Relaxed structures from a DFT study of randomly placed H atoms on N sites in TaN (P-6m2); 11.8 per 100 lattice sites, or 24% of the N sites

They can include metastable forms, forms that only their symmetry keeps from distorting, and reference structures, such as a clean host or a free molecule. Many lattices were held, and may come from another functional. Learned potentials proposed many of the starting structures, and made any amorphous part.

A periodic cell (24 H, 78 N and 102 Ta atoms), relaxed in PBEsol with the lattice free:
204
Lattice="8.8229 0.0161 -8.67 5.841 10.1894 5.7202 7.2272 -7.5888 8.558" pbc="T T T"
Ta 8.796 0.038 -5.806
Ta 10.302 2.543 -5.798
Ta 11.776 5.136 -5.722
N 11.687 -1.657 -4.399
N 8.795 -1.648 -4.403
N 7.303 0.872 -4.382
N 10.24 0.875 -4.375
H 11.706 3.041 -4.405
H 9.882 3.743 -4.369
Ta 10.225 -2.501 -2.959
Ta 13.15 -2.471 -2.965
Ta 5.778 0.047 -2.964
Ta 8.765 0.039 -2.956
Ta 11.714 0.042 -2.955
Ta 13.141 2.629 -2.952
Ta 13.161 7.683 -2.969
Ta 7.234 2.524 -2.903
Ta 10.216 2.536 -2.932
Ta 11.447 5.233 -2.515
H 9.859 6.13 -1.705
N 5.781 -1.642 -1.577
N 8.766 -1.645 -1.553
H 14.529 -1.563 -1.607
N 13.169 0.877 -1.55
N 11.766 8.546 -1.559
N 13.128 -4.157 -1.503
N 11.675 -1.666 -1.522
N 7.279 0.833 -1.506
N 10.215 0.822 -1.505
N 8.709 3.336 -1.495
N 14.632 3.436 -1.531
N 14.63 8.511 -1.527
N 4.351 0.853 -1.442
N 5.829 3.376 -1.447
N 11.719 3.382 -1.426
N 13.175 5.963 -1.44
Ta 10.328 7.591 -0.266
Ta 7.247 -2.514 -0.164
Ta 14.651 -0.004 -0.175
Ta 16.023 -7.568 -0.094
Ta 11.672 -5.022 -0.062
Ta 14.59 -4.992 -0.078
Ta 10.173 -2.513 -0.086
Ta 13.1 -2.49 -0.056
Ta 16.099 -2.504 -0.111
Ta 5.833 -0.044 -0.061
Ta 8.736 0.009 -0.071
Ta 11.671 -0.003 -0.087
Ta 7.279 2.516 -0.062
Ta 10.22 2.498 -0.097
Ta 16.123 2.556 -0.119
Ta 8.781 5.015 -0.101
Ta 14.617 5.129 -0.06
Ta 13.179 7.651 -0.086
Ta 16.086 7.667 -0.11
Ta 2.898 -0.035 -0.019
Ta 4.391 2.528 0.009
Ta 13.24 2.517 -0.044
Ta 5.858 5.07 -0.034
Ta 11.785 4.966 0.299
H 8.979 8.258 0.962
H 7.544 -4.046 1.237
H 10.149 4.088 1.155
H 10.055 6.266 1.237
N 14.582 -6.703 1.328
N 8.726 -1.666 1.337
N 14.605 -1.646 1.315
N 17.563 -1.641 1.336
N 16.122 0.884 1.313
H 11.827 2.536 1.343
N 17.526 3.441 1.342
N 16.076 5.997 1.327
N 11.726 8.548 1.278
N 10.187 -4.2 1.37
N 13.115 -4.176 1.372
N 16.048 -4.159 1.356
N 2.876 -1.727 1.385
N 11.625 -1.669 1.357
H 5.973 -1.376 1.443
H 12.897 0.344 1.364
N 1.445 0.821 1.42
H 4.324 0.833 1.416
N 7.289 0.891 1.383
N 10.179 0.871 1.36
N 2.943 3.426 1.44
N 5.893 3.417 1.408
N 7.355 5.936 1.357
N 13.19 6.061 1.442
H 14.15 1.882 1.584
Ta 10.139 7.858 2.595
Ta 7.225 -2.524 2.738
Ta 16.082 -2.444 2.72
Ta 14.463 0.122 2.651
Ta 13.12 7.776 2.748
Ta 8.691 -5.05 2.808
Ta 11.643 -5.01 2.804
Ta 14.559 -4.994 2.803
Ta 4.322 -2.536 2.816
Ta 10.173 -2.518 2.782
Ta 13.144 -2.473 2.803
Ta 11.597 0.03 2.808
Ta 5.821 0.079 2.828
Ta 8.716 0.056 2.796
Ta 17.534 0.06 2.753
Ta 7.332 2.598 2.83
Ta 16.052 2.624 2.783
Ta 10.254 2.669 2.806
Ta 18.973 2.674 2.804
Ta 5.896 5.1 2.804
Ta 14.604 5.151 2.798
Ta 17.505 5.165 2.779
Ta 8.871 5.266 2.846
Ta 7.213 7.666 2.782
Ta 2.893 -0.004 2.853
Ta 4.387 2.612 2.857
Ta 13.066 2.732 2.861
Ta 11.828 5.297 3.201
H 15.651 -0.335 4.025
N 7.191 -4.204 4.233
N 10.148 -4.19 4.22
N 13.064 -4.176 4.212
N 5.782 -1.654 4.239
N 11.621 -1.664 4.213
N 17.507 -1.656 4.196
N 13.084 0.893 4.213
N 18.973 0.976 4.184
H 16.524 1.403 4.174
N 17.502 3.51 4.223
N 20.409 3.516 4.223
H 4.595 6.034 4.152
N 16.067 6.004 4.203
N 8.691 8.51 4.222
H 8.669 -1.467 4.283
N 4.333 0.908 4.279
N 7.301 0.919 4.254
N 10.172 0.918 4.255
N 5.846 3.445 4.272
N 14.631 3.424 4.268
N 8.772 3.467 4.272
N 7.266 5.963 4.256
N 5.787 8.524 4.289
H 11.37 -6.701 4.421
N 11.662 3.45 4.391
H 10.299 5.642 4.537
H 13.073 5.805 4.621
Ta 15.934 -2.597 5.549
Ta 14.479 -0.089 5.545
Ta 17.484 0.105 5.532
Ta 10.16 7.568 5.544
Ta 18.948 2.648 5.632
Ta 14.621 5.105 5.648
Ta 5.761 -5.001 5.725
Ta 8.644 -5.016 5.676
Ta 11.567 -5.031 5.694
Ta 13.031 -2.555 5.673
Ta 7.259 -2.497 5.658
Ta 10.145 -2.504 5.667
Ta 11.634 0.029 5.67
Ta 5.811 0.075 5.657
Ta 8.717 0.063 5.702
Ta 7.272 2.606 5.69
Ta 10.205 2.583 5.72
Ta 13.146 2.559 5.717
Ta 16.056 2.625 5.705
Ta 5.739 5.116 5.707
Ta 8.703 5.106 5.713
Ta 7.252 7.637 5.679
Ta 10.03 -7.516 5.751
Ta 11.717 5.115 5.923
H 16.027 0.57 6.903
N 14.522 -1.745 7.039
H 9.988 -4.322 7.094
N 7.231 -4.187 7.146
N 8.719 -1.665 7.122
N 11.628 -1.687 7.107
N 7.276 0.896 7.099
N 10.204 0.878 7.125
N 13.145 0.855 7.093
N 8.732 3.408 7.148
N 17.494 3.48 7.1
N 7.237 5.948 7.133
N 8.621 -6.688 7.168
N 11.659 3.355 7.222
N 14.601 3.417 7.166
N 10.12 5.959 7.163
Ta 14.686 -0.033 8.411
Ta 18.971 2.6 8.445
Ta 11.694 -0.006 8.53
Ta 8.684 -5.052 8.584
Ta 10.181 -2.482 8.567
Ta 8.726 0.004 8.555
Ta 10.218 2.536 8.603
Ta 13.143 2.538 8.602
Ta 8.687 5.1 8.577
Ta 11.562 5.081 8.631
Ta 16.071 2.643 8.695
N 11.625 -1.661 9.976
H 10.086 0.681 9.99
H 12.995 0.715 9.953
N 11.613 3.443 10.033
N 14.488 3.493 10.02
N 10.134 5.993 10.011
Ta 11.56 0.109 11.348
Ta 13.029 2.659 11.473

A periodic cell (24 H, 78 N and 102 Ta atoms), relaxed in PBEsol with the lattice free:
204
Lattice="5.9094 -10.2069 3.0825 5.7974 0.1789 -11.4735 10.2597 7.4709 5.6772" pbc="T T T"
N 7.217 1.039 -10.106
Ta 5.783 0.155 -8.682
Ta 10.2 2.814 -8.745
Ta 7.237 -2.316 -8.608
Ta 8.691 0.276 -8.592
Ta 10.205 -7.462 -8.431
Ta 8.756 -4.888 -8.434
Ta 10.183 -2.359 -8.448
H 11.283 1.992 -7.44
H 7.928 -0.898 -7.29
N 5.764 -1.534 -7.243
H 13.311 3.935 -7.161
N 13.16 0.91 -7.122
N 8.776 -6.65 -6.971
N 11.679 -6.648 -7.033
N 10.236 -4.128 -7.02
N 13.147 -4.123 -7.046
N 11.684 -1.59 -7.036
H 8.738 1.324 -6.924
Ta 10.133 2.456 -5.889
Ta 13.05 2.617 -5.854
Ta 14.583 5.095 -5.943
Ta 5.839 0.019 -5.755
Ta 7.296 2.543 -5.845
Ta 7.284 -2.6 -5.695
Ta 8.821 -0.131 -5.734
Ta 10.25 -7.545 -5.572
Ta 13.162 -7.481 -5.641
Ta 11.702 -4.998 -5.593
Ta 14.608 -4.964 -5.593
Ta 10.264 -2.53 -5.563
Ta 13.154 -2.452 -5.613
Ta 16.03 -2.435 -5.555
Ta 11.721 0.018 -5.562
Ta 14.577 0.147 -5.591
Ta 8.787 -5.029 -5.54
Ta 15.984 2.547 -5.369
H 14.28 3.585 -4.555
N 11.599 3.403 -4.484
N 13.131 5.951 -4.463
N 8.723 3.394 -4.409
N 16.04 5.96 -4.428
N 5.838 -1.685 -4.283
N 7.296 0.842 -4.347
N 10.193 0.818 -4.267
N 4.401 0.851 -4.344
N 11.749 -6.737 -4.16
N 14.63 -6.693 -4.205
N 16.077 -4.177 -4.154
N 19.007 -4.14 -4.198
N 8.755 -1.744 -4.2
H 14.588 -1.636 -4.172
N 18.99 0.875 -4.16
N 17.563 3.379 -4.165
N 10.283 -9.285 -4.146
N 8.819 -6.753 -4.098
N 7.321 -4.223 -4.125
N 10.267 -4.219 -4.14
N 13.163 -4.184 -4.148
N 11.694 -1.671 -4.12
N 17.552 -1.667 -4.108
H 13.218 0.459 -4.021
N 16.065 0.83 -4.036
Ta 13.097 2.382 -3.117
Ta 14.622 5.058 -3.061
Ta 10.195 2.577 -3.002
Ta 11.716 5.04 -3.021
Ta 5.835 0.005 -2.866
Ta 8.726 0.003 -2.855
Ta 7.286 2.526 -2.93
Ta 17.556 -5.076 -2.793
Ta 4.408 -2.529 -2.835
Ta 7.305 -2.54 -2.765
Ta 2.963 0.03 -2.849
Ta 10.319 -7.635 -2.722
Ta 11.728 -5.101 -2.738
Ta 14.651 -5.077 -2.733
Ta 8.801 -5.025 -2.691
Ta 13.132 -2.551 -2.694
Ta 16.118 -2.558 -2.695
Ta 10.221 -2.525 -2.718
Ta 19.042 -2.538 -2.746
Ta 14.662 -0.052 -2.671
Ta 17.562 0.006 -2.685
Ta 7.366 -7.637 -2.649
Ta 5.922 -5.132 -2.642
Ta 11.614 -0.036 -2.632
Ta 16.154 2.533 -2.507
H 14.243 3.39 -1.896
H 4.438 1.084 -1.669
N 11.639 3.379 -1.6
N 13.172 5.857 -1.582
N 8.769 3.384 -1.523
N 2.925 -1.73 -1.4
N 5.849 -1.688 -1.35
N 7.29 0.83 -1.431
N 11.79 -6.794 -1.32
H 9.635 -5.987 -1.273
N 4.393 -4.255 -1.349
N 13.169 -4.28 -1.286
N 16.11 -4.284 -1.313
N 7.341 -4.201 -1.261
N 14.633 -1.758 -1.257
N 8.774 -1.683 -1.326
N 17.592 -1.732 -1.291
N 20.491 -1.721 -1.333
N 13.162 0.733 -1.323
H 8.627 -7.731 -1.207
N 5.874 -6.798 -1.218
N 11.694 -1.755 -1.235
N 16.11 0.776 -1.202
H 10.516 0.574 -0.941
H 16.086 3.779 -0.945
Ta 13.113 2.517 -0.251
Ta 14.656 5.024 -0.151
Ta 10.231 2.535 -0.097
Ta 11.739 5.031 -0.117
Ta 13.196 7.522 -0.111
Ta 2.877 -0.057 0.022
Ta 7.33 2.497 -0.016
Ta 10.258 -7.601 0.105
Ta 14.645 -5.123 0.13
Ta 4.384 -2.552 0.078
Ta 16.116 -2.6 0.133
Ta 19.039 -2.62 0.109
Ta 7.321 -2.535 0.127
Ta 5.861 -0.016 0.08
Ta 8.775 -0.011 0.068
Ta 7.311 -7.639 0.194
Ta 5.846 -5.079 0.155
Ta 11.74 -5.137 0.171
Ta 8.782 -5.035 0.152
Ta 13.187 -2.61 0.163
Ta 10.255 -2.544 0.179
Ta 14.637 -0.071 0.173
Ta 17.597 -0.085 0.166
Ta 11.854 -0.057 0.339
Ta 15.994 2.384 0.326
H 14.341 3.482 1.073
N 11.701 3.362 1.318
N 13.237 5.838 1.323
N 10.248 5.87 1.316
N 4.396 0.856 1.425
H 9.77 0.989 1.438
N 8.842 3.349 1.399
H 16.305 -4.392 1.53
N 17.616 -1.822 1.549
N 2.939 -1.7 1.497
N 7.333 0.789 1.48
H 6.239 3.222 1.485
N 7.36 -9.369 1.626
N 5.85 -6.775 1.616
N 8.785 -6.792 1.563
N 11.753 -6.836 1.569
N 10.277 -4.26 1.589
N 13.218 -4.291 1.569
N 4.389 -4.235 1.567
N 7.305 -4.235 1.594
N 14.671 -1.789 1.572
N 5.855 -1.695 1.571
N 8.804 -1.693 1.579
N 16.164 0.656 1.601
N 11.753 -1.752 1.65
H 11.69 1.222 1.836
Ta 13.342 2.439 2.55
Ta 11.764 5.025 2.744
Ta 8.766 5.069 2.721
Ta 10.229 -7.739 2.925
Ta 7.422 2.489 2.863
Ta 7.339 -7.672 3.007
Ta 14.648 -5.17 3.011
Ta 5.866 -5.102 3.018
Ta 8.798 -5.123 2.989
Ta 11.735 -5.145 3
Ta 16.141 -2.69 2.977
Ta 7.342 -2.561 3.007
Ta 10.266 -2.57 3.038
Ta 13.195 -2.615 3.027
Ta 14.73 -0.152 3.014
Ta 5.829 0.001 2.991
Ta 8.85 -0.012 2.974
Ta 10.346 2.573 3.034
Ta 11.86 -0.03 3.205
H 13.421 1.059 3.923
H 12.141 3.427 3.917
H 10.041 6.039 4.091
N 8.771 -6.823 4.395
H 10.61 -5.727 4.427
N 13.186 -4.3 4.413
H 17.587 -1.906 4.418
N 14.662 -1.821 4.444
N 8.808 -1.736 4.43
N 11.719 -1.795 4.504
N 10.26 0.836 4.511
H 10.289 3.814 4.805
Ta 11.76 4.803 5.722
Ta 11.736 -5.089 5.818
Ta 16.152 -2.656 5.823
Ta 13.179 2.358 5.769
Ta 13.195 -2.631 5.881
Ta 14.647 -0.146 5.874
Ta 11.666 -0.135 5.966
N 14.674 -1.837 7.298
Ta 16.154 -2.736 8.687

A periodic cell (24 H, 78 N and 102 Ta atoms), relaxed in PBEsol with the lattice free:
204
Lattice="-7.2886 7.5947 5.7783 -10.2728 -7.6178 -2.9468 1.4831 -7.5343 11.5093" pbc="T T T"
H -8.624 -6.437 -1.284
Ta -10.542 -7.279 -0.805
Ta -5.916 -5.063 0.026
Ta -8.875 -4.968 0.037
Ta -4.388 -2.56 0.022
Ta -7.342 -2.513 0.008
Ta -11.76 -4.883 0.062
H -9.18 -8.194 0.262
H -11.881 -2.157 1.33
N -5.871 -6.768 1.422
H -13.219 -4.772 1.442
N -10.28 -4.083 1.449
N -14.685 -1.713 1.371
H -12.07 -6.553 1.543
H -8.472 -6.573 1.524
N -7.359 -4.204 1.466
N -4.396 -4.227 1.467
H -5.797 -1.818 1.491
N -8.759 -1.704 1.459
N -2.958 -1.712 1.474
N -4.373 0.812 1.494
H -1.941 1.163 1.633
Ta -10.349 -7.49 1.675
Ta -8.878 -10.114 2.803
Ta -7.38 -7.574 2.911
Ta -8.847 -5.072 2.868
Ta -5.845 -5.067 2.885
Ta -2.929 -5.053 2.905
Ta -11.7 -5.014 2.925
Ta -4.402 -2.564 2.93
Ta -10.301 -2.495 2.89
Ta -7.351 -2.547 2.932
Ta -1.444 -2.462 2.902
Ta -13.169 -2.442 2.91
Ta -14.584 -0.01 2.852
Ta -8.834 -0.033 2.919
Ta -5.882 -0.01 2.941
Ta -7.328 2.528 2.904
Ta -4.387 2.477 2.908
H -11.703 -1.018 3.023
Ta -2.963 -0.051 2.961
N -10.272 -9.603 4.309
N -5.85 -6.737 4.325
N -11.987 -6.584 4.349
N -10.274 -4.162 4.335
H -6.959 -4.152 4.342
N -1.474 -4.167 4.346
N -14.638 -1.655 4.328
H -7.479 0.136 4.331
H -6.997 -9.341 4.391
Ta -10.241 -7.602 4.394
N -8.501 -6.492 4.371
N -13.194 -4.166 4.35
N -4.376 -4.229 4.351
N -8.848 -1.717 4.358
N -5.855 -1.704 4.378
N -2.943 -1.707 4.375
N -4.359 0.823 4.412
N -13.259 0.876 4.442
N -10.16 0.867 4.431
H -6.492 1.676 4.367
N -11.689 3.343 4.382
N -8.76 3.359 4.353
Ta -8.729 -10.104 5.684
Ta -4.42 -7.63 5.745
Ta -14.648 -5.053 5.747
Ta -16.127 -2.509 5.718
Ta -11.712 0.029 5.698
Ta -7.343 -7.513 5.789
Ta -8.898 -5.068 5.802
Ta -5.777 -5.077 5.807
Ta -2.911 -5.051 5.791
Ta -11.749 -5.042 5.801
Ta -13.195 -2.521 5.781
Ta -10.253 -2.538 5.797
Ta -7.337 -2.527 5.789
Ta -4.406 -2.541 5.803
Ta -1.459 -2.497 5.803
Ta -14.637 0.013 5.785
Ta -8.778 -0.008 5.786
Ta -5.823 0.004 5.812
Ta -2.9 0.006 5.832
Ta -10.211 2.518 5.807
Ta -4.333 2.528 5.829
Ta -7.28 2.584 5.802
Ta -8.753 5.034 5.783
Ta -5.772 5.054 5.786
N -7.289 5.869 7.123
N -8.751 -11.788 7.156
H -10.271 -9.627 7.163
N -7.247 -9.29 7.161
N -4.365 -9.27 7.204
N -5.793 -6.743 7.225
H -12.03 -6.614 7.209
N -8.513 -6.522 7.211
N -13.189 -4.2 7.202
N -4.363 -4.215 7.249
N -1.469 -4.222 7.24
H -7.302 -4.098 7.246
N -14.643 -1.679 7.201
N -11.717 -1.664 7.197
N -5.846 -1.693 7.247
N -2.941 -1.692 7.248
N -10.24 0.851 7.23
N -7.295 0.859 7.243
Ta -10.261 -7.618 7.293
H -2.854 -6.596 7.296
N -10.306 -4.195 7.264
N -8.778 -1.68 7.251
N -4.403 0.864 7.262
N -8.774 3.394 7.263
N -5.81 3.406 7.27
Ta -10.197 -12.581 8.638
Ta -7.314 -12.641 8.637
Ta -11.759 -10.067 8.611
Ta -5.824 -10.09 8.636
Ta -8.737 -10.031 8.584
Ta -13.189 -7.615 8.602
Ta -7.363 -7.595 8.614
Ta -4.305 -7.561 8.644
Ta -14.656 -5.06 8.597
Ta -13.187 -2.493 8.644
Ta -10.23 -2.516 8.644
Ta -11.703 -0.003 8.64
Ta -1.431 -7.567 8.682
Ta -11.732 -5.095 8.721
Ta -8.872 -5.098 8.727
Ta -5.821 -5.097 8.708
Ta -2.907 -5.005 8.711
Ta 0.013 -5.02 8.666
Ta -7.322 -2.535 8.672
Ta -4.395 -2.524 8.677
Ta -1.446 -2.49 8.679
Ta -8.765 0.024 8.669
Ta -5.849 0.018 8.677
Ta -2.916 0.016 8.693
Ta -7.3 2.574 8.676
H -10.282 -9.591 10.037
N -13.271 -9.289 10.006
N -14.659 -6.753 10.022
H -6.362 -6.698 10.037
N -16.093 -4.26 10.043
N -5.876 -11.742 10.085
N -8.781 -11.641 10.057
N -7.279 -9.248 10.053
N -4.366 -9.242 10.085
Ta -10.309 -7.609 10.055
N -2.87 -6.713 10.127
N 0.031 -6.687 10.074
H -12.037 -6.577 10.093
H -8.524 -6.61 10.095
N -7.323 -4.221 10.124
N -4.373 -4.189 10.132
N -1.429 -4.157 10.128
H -9.675 -3.786 10.064
N -11.671 -1.681 10.087
N -5.856 -1.671 10.102
N -2.952 -1.676 10.118
N -8.761 -1.648 10.099
N -10.233 0.852 10.092
N -7.305 0.871 10.107
N -4.387 0.855 10.109
N -5.84 3.42 10.104
H -11.668 -3.947 10.242
Ta -11.778 -10.01 11.445
Ta -13.179 -7.594 11.439
Ta -8.771 -9.941 11.488
Ta -4.34 -7.557 11.544
Ta -7.342 -7.546 11.527
Ta -14.593 -5.04 11.484
Ta -13.08 -2.563 11.548
Ta -7.316 -2.518 11.536
Ta -4.398 -2.514 11.537
Ta -8.769 0.022 11.541
Ta -5.851 0.024 11.54
Ta -1.409 -7.565 11.561
Ta -8.778 -5.072 11.575
Ta -5.838 -5.034 11.554
Ta -2.884 -5.033 11.562
Ta -10.205 -2.523 11.557
Ta -7.308 2.559 11.564
Ta -11.626 -5.175 11.651
Ta -10.217 -7.664 12.818
N -14.576 -6.721 12.871
N -5.81 -6.719 12.981
N -8.541 -6.573 13.022
N -13.127 -4.207 13.008
N -10.206 -4.176 13.044
N -7.308 -4.166 12.981
N -4.363 -4.191 12.957
N -1.452 -4.126 12.984
N -8.758 -1.654 12.984
N -5.856 -1.668 12.96
N -7.311 0.873 12.987
H -11.914 -6.556 13.091
Ta -10.204 -2.507 14.442
Ta -7.294 -2.52 14.408
Ta -4.366 -2.524 14.393
Ta -5.821 0.03 14.37
Ta -8.763 -5.061 14.455
Ta -11.69 -5.043 14.467
N -5.806 -1.737 15.78
N -8.723 -1.657 15.867
Ta -5.772 -0.046 17.066
